Relaxed surfaces of MgV2O5 (Cmcm)

Miller indices refer to the conventional cell with roughly a = 3.7 Å, b = 10.2 Å, c = 11.2 Å. A slab's termination, or an adsorbate's site, needn't be the most stable one. Unless it was free, the lattice is the bulk crystal's, which may come from another functional.

A (010) slab (8 Mg, 40 O and 16 V atoms), relaxed in HSE06+D4 with the first 32 atoms held:
64
Lattice="7.3381 0 0 0 11.0115 0 0 0 23.712" pbc="T T F"
O 3.657 1.158 5.971
O 7.326 1.158 5.971
O 3.657 4.348 5.971
O 7.326 4.348 5.971
Mg 0.005 8.259 7.174
Mg 3.674 8.259 7.174
V 3.654 1.042 7.541
V 7.323 1.042 7.541
V 3.654 4.463 7.541
V 7.323 4.463 7.541
O 1.84 8.258 7.617
O 5.509 8.259 7.617
O 0.005 6.429 7.985
O 3.674 6.429 7.985
O 0.005 10.088 7.985
O 3.674 10.088 7.985
O 1.819 0.841 8.252
O 5.488 0.841 8.252
O 1.819 4.665 8.252
O 5.488 4.665 8.252
O 3.655 2.753 8.523
O 7.324 2.753 8.523
V 1.842 6.529 8.669
V 5.511 6.53 8.669
V 1.842 9.988 8.669
V 5.511 9.988 8.669
Mg 1.82 2.753 9.383
Mg 5.489 2.753 9.383
O 1.835 6.911 10.242
O 5.504 6.911 10.242
O 1.835 9.606 10.242
O 5.504 9.607 10.242
O 1.825 1.404 10.963
O 5.494 1.404 10.963
O 1.825 4.102 10.963
O 5.494 4.102 10.963
Mg 1.835 8.258 11.823
Mg 5.504 8.259 11.823
V 1.822 1.023 12.518
V 5.491 1.023 12.518
V 1.822 4.482 12.518
V 5.491 4.482 12.518
O 0 8.258 12.676
O 3.669 8.259 12.676
O 1.835 6.335 12.94
O 5.504 6.335 12.94
O 1.835 10.182 12.94
O 5.504 10.182 12.94
O 3.658 0.925 13.187
O 7.327 0.925 13.187
O 3.658 4.581 13.187
O 7.327 4.581 13.187
O 1.823 2.753 13.551
O 5.492 2.753 13.551
V 0.001 6.545 13.644
V 3.67 6.545 13.644
V 0.001 9.972 13.644
V 3.67 9.972 13.644
Mg 3.658 2.753 13.991
Mg 7.327 2.753 13.991
O -0.001 6.651 15.199
O 3.668 6.651 15.199
O -0.001 9.866 15.199
O 3.668 9.866 15.199

A (010) slab with OH added as an adsorbate (1 H, 8 Mg, 41 O and 16 V atoms, net moment 1 μB), relaxed in HSE06+D4 with the first 32 atoms held:
66
Lattice="7.3381 0 0 0 11.0115 0 0 0 23.712" pbc="T T F"
O 3.657 1.158 5.971
O 7.326 1.158 5.971
O 3.657 4.348 5.971
O 7.326 4.348 5.971
Mg 0.005 8.259 7.174
Mg 3.674 8.259 7.174
V 3.654 1.042 7.541
V 7.323 1.042 7.541
V 3.654 4.463 7.541
V 7.323 4.463 7.541
O 1.84 8.258 7.617
O 5.509 8.259 7.617
O 0.005 6.429 7.985
O 3.674 6.429 7.985
O 0.005 10.088 7.985
O 3.674 10.088 7.985
O 1.819 0.841 8.252
O 5.488 0.841 8.252
O 1.819 4.665 8.252
O 5.488 4.665 8.252
O 3.655 2.753 8.523
O 7.324 2.753 8.523
V 1.842 6.529 8.669
V 5.511 6.53 8.669
V 1.842 9.988 8.669
V 5.511 9.988 8.669
Mg 1.82 2.753 9.383
Mg 5.489 2.753 9.383
O 1.835 6.911 10.242
O 5.504 6.911 10.242
O 1.835 9.606 10.242
O 5.504 9.607 10.242
O 1.821 1.316 10.822
O 1.832 4.196 10.824
O 5.488 4.077 11.047
O 5.48 1.439 11.05
Mg 1.801 8.232 11.81
Mg 5.534 8.219 11.789
V 1.821 1.023 12.394
V 1.827 4.524 12.393
V 5.495 1.129 12.622
V 5.492 4.434 12.613
O 3.705 8.333 12.691
O 7.311 8.303 12.664
O 1.849 6.415 12.917
O 1.842 2.757 13.035
O 5.498 6.33 12.96
O 1.88 10.142 12.974
O 5.45 10.244 13.033
O 0.029 0.921 13.189
O 3.62 0.886 13.226
O 0.032 4.598 13.202
O 3.622 4.602 13.225
V 3.658 9.972 13.533
V 0.011 6.552 13.64
O 5.487 2.758 13.713
V 3.667 6.536 13.662
V 0.003 9.998 13.663
Mg 0.233 2.782 14.216
Mg 3.421 2.797 14.24
O 3.644 9.767 15.06
O 0.012 6.704 15.188
O 3.662 6.695 15.209
O 0.007 9.865 15.212
O 1.822 2.768 15.478
H 1.812 2.803 16.433
